Relaxed structures from a DFT study of these cases:
- an O vacancy with added 2 H near the interface of amorphous HfO2 on amorphous InGaZn4O7
- an O vacancy near the interface of amorphous HfO2 on amorphous InGaZn4O7

They can include metastable forms and reference structures, such as a clean host or a free molecule. Learned potentials proposed many of the starting structures, and made any amorphous part.

A periodic cell (Ga11H2Hf40In11O156Zn44, charge +4), relaxed in HSE06:
264
Lattice="11 0 0 0 11 0 0 0 26.5684" pbc="T T T"
O 4.355 8.597 0.136
O 2.907 6.497 0.626
O 10.907 7.154 0.567
In 1.543 2.547 0.78
O 9.697 9.547 0.885
O 6.728 8.995 0.956
Zn 7.319 7.139 1.148
Zn 0.166 10.828 1.055
O 6.149 5.576 1.284
Zn 5.898 1.797 1.432
O 1.326 4.478 1.427
Zn 2.82 8.381 1.45
O 1.827 9.975 1.555
In 7.968 10.52 1.609
O 5.142 10.993 1.554
Zn 4.406 6.064 1.944
O 10.909 1.627 1.961
Zn 3.297 0.069 2.197
Zn 10.18 7.981 2.201
O 7.838 1.45 2.287
O 2.662 1.904 2.412
O 5.447 3.251 2.576
O 8.935 4.15 2.617
Zn 6.958 4.398 2.647
Zn 5.512 9.177 2.587
Ga 9.339 2.387 2.704
O 8.444 7.265 2.783
O 4.204 7.827 2.86
Zn 1.501 5.179 3.181
O 3.476 5.431 3.584
O 0.153 6.521 3.642
O 7.061 9.971 3.599
Zn 1.015 1.873 3.675
In 3.769 3.239 3.694
O 10.28 9.181 3.926
O 4.027 10.588 4.035
In 9.105 5.701 4.08
Zn 5.817 0.292 4.381
O 10.004 1.905 4.444
O 1.768 3.537 4.403
Zn 8.236 8.658 4.399
O 7.156 4.894 4.566
Ga 3.627 7.057 4.579
O 2.213 8.372 4.616
Zn 10.175 10.975 4.672
Ga 0.433 7.961 4.762
O 5.046 2.113 5.023
O 1.322 0.332 5.092
Ga 2.765 10.047 5.185
Zn 6.406 3.398 5.429
O 5.084 7.419 5.646
O 8.332 7.191 5.659
O 10.115 4.965 5.83
Zn 1.108 4.675 5.877
Zn 9.627 3.068 6.04
Zn 6.57 6.186 5.967
O 8.969 10.495 6.106
O 2.434 6.092 6.223
O 6.06 10.896 6.386
O 0.136 7.944 6.577
Zn 5.435 9.024 6.644
Ga 1.246 1.341 6.655
O 7.825 2.455 6.712
Zn 4.709 1.348 6.751
Ga 7.737 0.554 6.927
O 0.501 2.975 6.912
O 5.487 4.578 6.865
O 3.331 9.52 6.91
In 9.549 6.541 7.279
Zn 10.212 9.583 7.288
O 2.913 1.151 7.441
Zn 3.799 5.311 7.377
Zn 2.051 7.683 7.497
O 0.277 0.219 7.765
O 7.8 5.478 8.004
In 6.736 3.65 8.343
O 6.421 8.353 8.265
O 5.322 2.084 8.476
Ga 2.698 10.463 8.498
O 7.78 0.308 8.747
Zn 0.695 3.896 8.676
O 9.408 8.417 8.693
O 2.674 4.149 8.84
O 10.787 5.615 8.754
O 3.585 6.899 8.753
O 1.597 9.021 8.935
Zn 3.381 2.358 9.169
Zn 4.688 8.385 9.272
Zn 5.813 0.582 9.547
Ga 0.346 0.918 9.475
In 6.812 6.48 9.481
O 4.282 10.256 9.632
In 7.748 9.394 9.73
O 10.785 2.596 9.816
O 2.137 0.755 9.888
O 5.434 4.96 10.01
In 10.912 8.902 10.15
In 3.381 5.525 10.304
O 7.464 3.126 10.397
Zn 8.324 1.343 10.482
Ga 10.336 5.911 10.475
O 10.246 10.872 10.454
O 6.152 8.05 10.728
O 8.466 6.117 10.849
O 4.146 2.109 11.016
O 6.908 0.006 11.063
Zn 5.648 3.367 11.226
O 0.465 7.197 11.157
O 8.962 8.913 11.446
In 3.5 10.99 11.53
Zn 10.8 2.639 11.747
Zn 8.432 4.292 11.655
O 10.443 4.585 11.766
O 2.412 4.636 12.001
O 3.757 6.979 11.987
O 1.881 9.827 12.131
Zn 2.026 7.923 12.202
Zn 2.788 2.715 12.312
Ga 5.262 7.991 12.317
Zn 9.595 10.569 12.306
O 9.18 1.576 12.363
Zn 8.309 7.383 12.365
O 4.909 9.688 12.931
Zn 6.601 10.813 12.934
O 1.103 2.068 13.013
O 5.213 3.989 13.06
Zn 0.752 5.265 13.064
Zn 3.714 5.316 13.301
O 3.737 1.01 13.416
O 6.498 7.089 13.35
O 8.211 4.158 13.619
O 6.707 1.621 13.816
O 1.342 7.012 13.823
Zn 1.383 10.658 13.813
Ga 8.414 2.324 13.899
O 10.454 9.995 13.948
Zn 6.455 5.06 14.105
O 9.14 6.937 14.124
O 7.693 9.749 14.16
Zn 10.702 8.075 14.257
Hf 4.905 2.294 14.476
O 2.978 3.317 14.693
O 10.972 4.355 14.709
Zn 4.242 10.381 14.744
Hf 1.054 2.581 15.009
O 3.682 5.997 15.076
Hf 7.195 8.002 15.148
O 2.6 9.456 15.096
O 9.614 1.739 15.27
Hf 9.273 5.283 15.372
O 1.267 0.667 15.5
Hf 9.121 10.527 15.499
Hf 2.368 7.469 15.617
O 7.143 6.002 15.716
O 5.314 3.807 15.806
O 4.899 0.85 15.955
O 0.534 8.023 16.106
O 5.67 8.735 16.192
O 8.185 3.866 16.294
H 4.934 6.415 16.261
O 8.678 8.616 16.282
O 7.734 0.587 16.566
Hf 3.37 4.381 16.558
O 1.778 3.138 16.86
O 10.469 10.15 16.879
O 2.066 5.919 17.024
Hf 1.503 10.225 17
O 9.71 6.126 17.119
O 4.997 6.292 17.225
Hf 8.829 2.233 17.304
Hf 6.497 4.66 17.392
O 2.981 8.541 17.399
H 1.305 5.917 17.627
Hf 10.212 8.037 17.648
Hf 5.997 0.786 17.696
Hf 4.829 8.307 17.945
O 10.283 3.606 18.027
O 6.995 2.697 18.118
O 1.934 0.707 18.172
O 4.531 4.063 18.236
O 10.107 1.129 18.438
Hf 0.866 2.34 18.617
O 4.992 10.214 18.619
O 7.575 5.678 18.708
O 0.661 9.125 18.697
O 8.822 8.706 19.02
O 7.453 0.389 19.114
Hf 9.474 5.144 19.2
O 0.2 6.522 19.174
O 5.081 1.668 19.31
O 2.062 3.896 19.413
O 5.635 7.628 19.732
Hf 9.261 10.698 19.684
Hf 4.037 3.36 20.094
O 8.636 3.474 20.172
Hf 4.342 0.05 20.444
Hf 7.622 7.815 20.415
Hf 7.107 2.044 20.483
Hf 1.523 5.531 20.479
O 0.479 2.012 20.585
Hf 1.161 8.863 20.567
O 2.425 10.386 20.616
O 2.616 7.388 20.679
O 10.689 4.686 20.925
O 8.874 1.089 21.042
O 5.817 3.575 21.046
O 8.834 6.396 20.954
O 3.271 1.726 21.068
O 10.81 10.345 21.058
O 8.248 9.577 21.334
O 3.377 4.882 21.384
O 6.007 0.611 21.509
Hf 4.592 7.39 21.639
Hf 9.882 2.755 21.656
O 4.698 9.468 21.704
Hf 1.546 0.831 21.887
O 10.962 7.831 22.011
O 6.622 8.033 22.215
O 1.262 5.749 22.525
O 5.66 5.926 22.535
O 7.729 2.643 22.579
Hf 9.998 5.953 22.628
Hf 6.473 10.082 22.759
O 1.495 3.001 22.852
O 1.473 9.631 22.943
Hf 9.839 9.937 22.904
O 10.775 1.068 23.043
Hf 6.394 4.145 22.989
O 10.127 3.942 23.309
Hf 2.735 4.405 23.319
O 3.549 7.442 23.354
O 8.13 5.52 23.484
Hf 1.493 7.613 23.501
O 4.536 3.43 23.611
O 8.193 10.905 23.591
O 2.541 0.828 23.683
O 8.851 8.239 23.747
Hf 7.037 7.147 24.14
O 5.671 0.595 24.249
O 10.877 6.731 24.543
O 5.994 8.94 24.524
Hf 0.337 2.469 24.556
Hf 7.634 1.498 24.72
O 2.384 5.75 24.83
O 10.716 9.735 24.781
Hf 4.048 1.808 24.864
Hf 1.803 10.416 24.938
O 7.096 3.569 24.967
Zn 9.017 4.14 25.02
O 9.42 2.08 25.193
O 5.534 6.091 25.181
O 2.331 3.013 25.346
O 2.081 8.428 25.281
Hf 3.868 7.18 25.452
Hf 9.805 8.153 25.69
O 3.595 0.021 25.828
O 10.903 4.128 25.783
O 8.12 7.095 25.919
O 0.853 0.939 26.002
Hf 5.495 10.172 26.158
O 7.217 0.409 26.349
Zn 5.837 4.401 26.287
O 5.028 2.602 26.389
Hf 1.035 5.686 26.42

A periodic cell (Ga11H2Hf40In11O156Zn44, charge +2), relaxed in HSE06:
264
Lattice="11 0 0 0 11 0 0 0 26.5684" pbc="T T T"
O 4.373 8.592 0.144
O 10.921 7.094 0.53
O 2.933 6.458 0.635
In 1.456 2.49 0.845
O 9.701 9.479 0.842
O 6.754 8.943 0.911
Zn 0.153 10.768 1.047
Zn 7.321 7.079 1.114
O 6.149 5.529 1.296
Zn 5.886 1.765 1.43
O 1.268 4.451 1.467
Zn 2.843 8.352 1.456
O 1.854 9.954 1.475
O 5.136 10.956 1.492
In 7.97 10.481 1.565
O 10.855 1.561 1.999
Zn 4.41 6.019 1.967
Zn 3.302 0.05 2.184
O 7.817 1.417 2.236
Zn 10.168 7.904 2.179
O 2.613 1.855 2.464
Zn 5.51 9.136 2.509
O 5.38 3.218 2.555
Ga 9.291 2.354 2.731
O 8.881 4.114 2.653
Zn 6.901 4.35 2.683
O 8.423 7.233 2.767
O 4.202 7.797 2.874
Zn 1.47 5.17 3.207
O 3.45 5.405 3.591
O 0.107 6.515 3.646
O 7.023 9.952 3.563
Zn 0.972 1.843 3.713
In 3.728 3.204 3.718
O 10.233 9.172 3.911
O 3.968 10.582 4.032
In 9.039 5.686 4.1
Zn 5.764 0.202 4.434
O 1.718 3.521 4.417
Zn 8.187 8.649 4.383
O 9.94 1.891 4.471
O 7.086 4.88 4.594
Ga 3.576 7.034 4.605
O 2.168 8.374 4.589
Zn 10.107 10.956 4.686
Ga 0.388 7.96 4.769
O 5.016 2.084 5.029
O 1.25 0.309 5.098
Ga 2.713 10.044 5.193
Zn 6.361 3.377 5.483
O 8.266 7.191 5.646
O 5.016 7.401 5.698
O 10.034 4.961 5.846
Zn 1.034 4.673 5.882
Zn 6.504 6.167 6.025
Zn 9.554 3.058 6.079
O 8.861 10.486 6.089
O 2.359 6.098 6.166
O 5.971 10.866 6.43
O 0.075 7.966 6.581
Ga 1.178 1.336 6.659
Zn 4.649 1.36 6.771
O 7.752 2.45 6.752
Zn 5.273 8.972 6.817
O 0.444 2.982 6.911
O 5.374 4.535 6.869
O 3.242 9.515 6.925
Ga 7.648 0.543 6.954
In 9.448 6.569 7.291
Zn 10.119 9.601 7.283
O 2.847 1.132 7.409
Zn 3.72 5.359 7.372
Zn 2.003 7.728 7.512
O 0.13 0.271 7.741
O 7.632 5.561 7.997
In 6.592 3.71 8.418
O 6.216 8.38 8.441
O 5.214 2.101 8.513
Ga 2.659 10.497 8.546
Zn 0.619 3.914 8.681
O 10.68 5.617 8.721
O 3.492 6.901 8.666
O 9.273 8.438 8.662
O 7.677 0.303 8.772
O 2.579 4.17 8.881
O 1.5 9.091 8.939
Zn 3.302 2.394 9.23
Ga 0.28 0.968 9.452
Zn 5.738 0.594 9.56
In 6.718 6.535 9.575
Zn 4.504 8.336 9.651
O 4.206 10.297 9.698
O 2.073 0.85 9.848
O 10.668 2.631 9.8
In 7.596 9.402 9.819
O 5.347 4.979 10.048
In 10.773 8.951 10.104
In 3.287 5.596 10.31
O 7.373 3.178 10.429
Ga 10.271 5.949 10.448
O 10.161 10.94 10.418
Zn 8.243 1.39 10.47
O 8.428 6.142 10.855
O 6.204 8.036 10.958
O 6.824 0.076 11.107
O 4.073 2.186 11.108
O 0.404 7.246 11.066
Zn 5.579 3.448 11.358
O 3.676 7.444 11.396
O 8.945 8.958 11.419
In 3.525 0.075 11.638
Zn 10.732 2.658 11.737
Zn 8.418 4.33 11.661
O 10.451 4.617 11.731
Zn 1.965 8.1 12.019
O 2.46 4.826 12.094
O 1.835 10.005 12.108
O 9.079 1.639 12.349
Zn 9.53 10.641 12.26
Zn 2.735 2.847 12.381
Zn 8.248 7.467 12.381
Ga 5.066 7.92 12.566
O 1.041 2.042 12.972
Zn 0.692 5.421 13.016
O 4.873 9.729 12.991
Zn 6.517 10.874 12.987
O 5.244 4.089 13.218
O 6.576 7.188 13.421
O 3.762 1.055 13.558
O 8.199 4.216 13.61
O 1.365 7.173 13.646
Zn 3.616 5.233 13.694
Zn 1.297 10.901 13.75
O 10.447 10.034 13.839
O 6.598 1.684 13.898
Ga 8.307 2.378 13.902
Zn 6.52 5.263 14.048
O 9.242 6.865 14.037
O 7.71 9.759 14.106
O 4.087 7.061 14.232
Zn 10.692 8.114 14.227
O 2.91 3.43 14.427
Hf 4.821 2.402 14.651
O 10.925 4.429 14.671
Zn 4.284 10.409 14.824
Hf 1.08 2.758 14.955
O 2.472 9.659 15.046
O 9.497 1.706 15.208
Hf 7.017 8.169 15.249
Hf 2.441 7.655 15.349
Hf 9.247 5.355 15.396
Hf 9.127 10.536 15.387
O 1.209 0.86 15.524
H 2.713 5.69 15.802
O 7.145 6.091 15.768
O 4.982 3.952 16.05
O 0.546 7.578 16.014
O 4.805 0.974 16.123
O 8.109 3.84 16.222
H 4.921 6.612 16.211
O 8.653 8.585 16.227
O 5.711 9.342 16.171
O 7.672 0.486 16.489
O 10.617 9.925 16.516
O 1.703 3.286 16.831
Hf 1.527 10.365 16.932
Hf 8.725 2.156 17.244
O 4.948 6.438 17.161
Hf 3.276 4.493 17.27
O 9.706 6.048 17.258
O 2.762 8.62 17.273
Hf 6.521 4.681 17.419
Hf 5.915 0.052 17.538
Hf 10.274 8.017 17.535
O 2.024 0.791 18.141
O 10.17 3.503 18.076
O 10.131 0.981 18.214
O 7.184 2.859 18.306
O 2.728 6.067 18.378
Hf 4.01 7.731 18.549
Hf 0.825 2.292 18.552
O 4.819 4.183 18.561
O 0.364 9.437 18.681
O 4.804 9.753 18.75
O 7.537 5.775 18.786
O 8.776 8.626 18.891
O 7.479 0.251 18.953
O 5.093 1.422 19.166
O 2.279 3.707 19.237
Hf 9.415 5.078 19.225
O 0.324 6.939 19.382
Hf 9.341 10.565 19.563
O 5.599 7.38 19.831
Hf 4.144 3.139 20.156
Hf 1.744 5.559 20.161
Hf 7.152 1.919 20.301
Hf 7.631 7.698 20.281
O 8.589 3.579 20.368
O 2.887 7.566 20.388
Hf 1.039 8.719 20.408
Hf 4.353 10.876 20.411
O 0.582 1.955 20.533
O 2.399 10.239 20.478
O 10.889 4.652 20.694
O 8.943 1.078 20.812
O 8.947 6.391 20.907
O 5.864 3.345 21.119
O 10.862 10.305 21.053
O 3.334 1.536 21.161
O 3.515 4.938 21.174
O 8.337 9.484 21.241
O 6.112 0.461 21.374
Hf 9.946 2.679 21.6
Hf 4.72 7.36 21.71
Hf 1.572 0.625 21.819
O 4.691 9.415 21.821
O 10.897 7.975 22.093
O 6.693 7.971 22.16
O 1.385 5.988 22.259
Hf 10.161 5.887 22.487
O 7.853 2.497 22.645
O 5.721 5.845 22.644
Hf 6.511 10.05 22.745
Hf 9.826 9.827 22.834
O 10.835 1.134 22.921
O 1.685 9.679 22.949
O 1.75 3.315 22.99
Hf 6.547 4.036 22.966
O 10.28 3.934 23.173
Hf 2.987 4.717 23.165
O 3.499 7.233 23.314
O 8.246 5.48 23.404
Hf 1.462 7.696 23.517
O 8.241 10.867 23.524
O 4.615 3.473 23.622
O 2.319 0.993 23.752
O 8.774 8.271 23.802
Hf 7.077 7.055 24.114
O 5.719 0.55 24.183
Hf 0.559 2.447 24.47
O 10.883 6.68 24.462
O 5.96 8.838 24.484
Hf 7.745 1.474 24.662
O 10.812 9.579 24.666
Hf 4.05 1.871 24.839
O 2.392 5.706 24.848
O 7.189 3.558 24.942
Zn 9.148 4.092 24.904
Hf 1.84 10.426 24.977
O 9.54 2.062 25.064
O 5.551 6.083 25.234
O 2.152 8.415 25.279
Hf 3.882 7.161 25.472
O 2.407 2.873 25.602
O 3.657 0.004 25.71
O 10.991 4.065 25.723
Hf 9.805 8.084 25.656
O 8.158 6.966 25.902
O 0.806 0.852 26.017
Hf 5.535 10.148 26.079
O 7.283 0.319 26.276
O 5.151 2.548 26.327
Zn 5.899 4.376 26.257
Hf 1.067 5.614 26.422

A periodic cell (Ga11H2Hf40In11O156Zn44, charge +1, net moment 1 μB), relaxed in HSE06:
264
Lattice="11 0 0 0 11 0 0 0 26.5684" pbc="T T T"
O 4.365 8.584 0.135
O 10.918 7.1 0.555
O 2.906 6.463 0.676
In 1.484 2.501 0.826
O 6.748 8.947 0.927
O 9.698 9.486 0.897
Zn 7.325 7.086 1.117
Zn 0.136 10.783 1.064
O 6.151 5.531 1.318
Zn 5.902 1.762 1.41
O 1.268 4.447 1.459
Zn 2.837 8.355 1.452
O 1.847 9.956 1.47
O 5.148 10.955 1.521
In 7.967 10.486 1.58
O 10.874 1.574 2.015
Zn 4.413 6.03 1.97
Zn 3.306 0.052 2.157
Zn 10.161 7.92 2.184
O 7.822 1.411 2.291
O 2.632 1.864 2.451
Zn 5.517 9.14 2.52
O 5.426 3.198 2.585
Ga 9.308 2.347 2.747
O 8.909 4.109 2.662
Zn 6.931 4.353 2.682
O 8.428 7.225 2.785
O 4.21 7.802 2.877
Zn 1.487 5.164 3.192
O 3.464 5.404 3.602
O 7.041 9.94 3.579
Zn 0.991 1.846 3.705
In 3.75 3.201 3.709
O 0.127 6.498 3.657
O 10.252 9.164 3.924
O 3.985 10.585 4.017
In 9.069 5.681 4.106
Zn 5.786 0.238 4.381
O 1.746 3.518 4.423
Zn 8.211 8.638 4.393
O 9.965 1.879 4.489
O 7.122 4.872 4.598
Ga 3.604 7.039 4.597
O 2.183 8.361 4.58
Zn 10.134 10.944 4.711
Ga 0.403 7.949 4.768
O 5.027 2.082 5.033
O 1.279 0.306 5.093
Ga 2.735 10.033 5.17
Zn 6.385 3.366 5.467
O 8.301 7.184 5.664
O 5.054 7.39 5.68
Zn 1.065 4.674 5.885
O 10.07 4.958 5.854
Zn 6.548 6.159 6.029
Zn 9.583 3.058 6.081
O 8.922 10.453 6.131
O 2.395 6.103 6.205
O 6.024 10.859 6.378
Ga 1.208 1.341 6.647
O 0.102 7.943 6.579
O 7.786 2.435 6.734
Zn 5.383 8.99 6.711
Zn 4.689 1.316 6.763
Ga 7.691 0.527 6.947
O 0.472 2.979 6.911
O 5.426 4.548 6.861
O 3.286 9.491 6.888
In 9.499 6.563 7.307
O 2.875 1.12 7.406
Zn 3.747 5.308 7.367
Zn 10.189 9.578 7.351
Zn 2.02 7.697 7.511
O 0.181 0.27 7.743
O 7.708 5.521 7.999
O 6.379 8.354 8.321
In 6.634 3.678 8.397
O 5.278 2.057 8.479
Ga 2.67 10.465 8.48
Zn 0.688 3.898 8.686
O 10.748 5.601 8.731
O 9.401 8.413 8.746
O 7.715 0.289 8.758
O 2.664 4.136 8.757
O 3.543 6.917 8.755
O 1.51 9.069 8.894
Zn 3.359 2.364 9.191
Zn 4.66 8.381 9.394
Ga 0.286 0.954 9.456
Zn 5.739 0.594 9.64
In 6.787 6.493 9.566
O 4.216 10.265 9.598
O 2.081 0.796 9.848
O 10.739 2.629 9.819
In 7.706 9.383 9.782
O 5.415 4.925 10.002
In 3.36 5.513 10.282
In 10.918 8.963 10.26
Zn 8.283 1.378 10.43
O 7.407 3.147 10.395
O 10.155 10.916 10.407
Ga 10.31 5.925 10.451
O 6.087 8.034 10.807
O 8.459 6.143 10.864
O 4.151 2.055 11.018
O 6.919 0.025 11.097
O 0.458 7.181 11.136
Zn 5.606 3.362 11.333
O 8.933 8.922 11.479
In 3.359 10.997 11.53
Zn 8.425 4.299 11.638
O 10.432 4.593 11.743
Zn 10.784 2.667 11.774
O 2.408 4.556 11.834
O 3.739 6.959 11.978
O 1.655 9.834 11.992
Zn 2.043 7.951 12.13
Zn 9.446 10.661 12.244
O 9.081 1.646 12.313
Zn 2.764 2.684 12.362
Zn 8.352 7.404 12.489
Ga 5.199 8.001 12.486
O 4.751 9.79 12.632
Zn 6.399 10.877 12.942
O 1.028 1.908 12.996
O 5.211 4.029 13.151
Zn 0.318 5.587 13.175
Zn 3.568 5.207 13.264
O 6.579 7.104 13.365
O 3.682 1.018 13.481
O 8.175 4.17 13.577
Zn 1.081 10.955 13.689
O 6.528 1.672 13.832
O 1.447 7.098 13.795
Ga 8.255 2.335 13.864
O 9.582 6.683 13.882
O 10.253 10.026 13.876
Zn 6.482 5.178 13.98
O 2.949 3.379 14.343
O 7.224 9.671 14.286
Zn 10.746 8.178 14.37
Zn 4.119 10.349 14.605
Hf 4.774 2.324 14.695
O 10.888 4.32 14.724
O 4.556 8.223 14.746
O 2.221 9.771 14.912
Hf 1.179 2.792 15.009
H 3.314 5.777 14.975
O 9.278 1.579 15.199
Hf 9.221 5.309 15.41
Hf 2.614 7.853 15.352
Hf 6.616 8.005 15.413
Hf 8.822 10.411 15.392
O 1.032 0.93 15.602
O 7.19 6.005 15.658
H 2.738 5.774 15.765
O 4.798 0.696 16.01
O 4.994 3.764 16.13
O 0.668 7.947 16.134
O 8.565 8.395 16.057
O 8.121 3.815 16.239
O 7.568 0.436 16.608
O 10.312 10.042 16.625
O 1.851 3.392 16.837
Hf 1.337 10.335 16.899
O 5.91 8.983 17.031
O 5.017 6.292 17.058
Hf 8.717 2.113 17.23
O 9.783 6.063 17.172
O 2.906 8.753 17.183
Hf 3.402 4.667 17.449
Hf 6.526 4.689 17.397
Hf 10.155 8.056 17.491
Hf 5.838 0.047 17.693
O 10.205 3.536 18.046
O 1.928 0.755 18.109
Hf 4.447 7.867 18.18
O 10.104 1.049 18.311
O 7.193 2.818 18.317
Hf 0.86 2.338 18.532
O 2.928 6.278 18.568
O 0.383 9.39 18.628
O 4.899 4.189 18.661
O 7.607 5.795 18.73
O 8.764 8.647 18.919
O 4.694 9.851 18.937
O 7.421 0.225 19.061
O 5.054 1.448 19.241
O 2.317 3.813 19.244
Hf 9.486 5.11 19.22
O 0.261 6.864 19.372
Hf 9.307 10.604 19.587
O 5.579 7.415 19.851
Hf 4.137 3.168 20.23
Hf 1.75 5.655 20.242
Hf 7.151 1.949 20.33
Hf 7.623 7.702 20.311
O 8.604 3.606 20.364
Hf 1.011 8.75 20.406
O 0.587 1.99 20.517
O 2.352 10.284 20.585
Hf 4.314 10.908 20.561
O 10.88 4.659 20.742
O 8.931 1.109 20.852
O 8.91 6.382 20.949
O 2.609 7.533 20.889
O 10.816 10.312 21.052
O 3.306 1.597 21.233
O 5.869 3.363 21.164
O 3.502 4.923 21.294
O 8.305 9.493 21.284
O 6.106 0.489 21.452
Hf 9.958 2.726 21.589
Hf 4.664 7.328 21.715
Hf 1.528 0.695 21.862
O 4.677 9.398 21.898
O 10.91 7.931 22.071
O 6.676 7.961 22.177
O 1.324 5.832 22.399
Hf 10.132 5.898 22.539
O 7.837 2.515 22.686
O 5.748 5.851 22.654
Hf 6.557 10.013 22.73
O 10.783 1.122 22.948
O 1.653 3.14 22.919
Hf 9.874 9.822 22.876
Hf 6.51 4.034 23.016
O 1.506 9.699 23.011
O 10.247 3.923 23.212
Hf 2.86 4.562 23.225
O 3.573 7.243 23.412
Hf 1.548 7.665 23.419
O 8.241 5.456 23.486
O 4.578 3.435 23.638
O 8.254 10.839 23.567
O 2.34 0.922 23.79
O 8.832 8.21 23.773
Hf 7.073 7.059 24.12
O 5.704 0.564 24.242
Hf 0.479 2.424 24.503
O 10.945 6.719 24.484
O 6.049 8.873 24.515
Hf 7.73 1.46 24.659
O 10.716 9.69 24.788
Hf 4.038 1.822 24.859
Zn 9.099 4.096 24.928
O 2.425 5.643 24.891
O 7.14 3.526 24.993
Hf 1.796 10.392 25.016
O 9.507 2.063 25.134
O 5.567 6.085 25.264
O 2.115 8.378 25.25
O 2.364 2.902 25.529
Hf 3.871 7.121 25.497
O 10.954 4.084 25.734
Hf 9.83 8.081 25.654
O 3.634 10.985 25.768
O 8.162 6.999 25.918
O 0.806 0.876 26.057
Hf 5.532 10.147 26.084
O 7.252 0.363 26.325
Zn 5.861 4.367 26.282
O 5.049 2.574 26.385
Hf 1.048 5.624 26.41
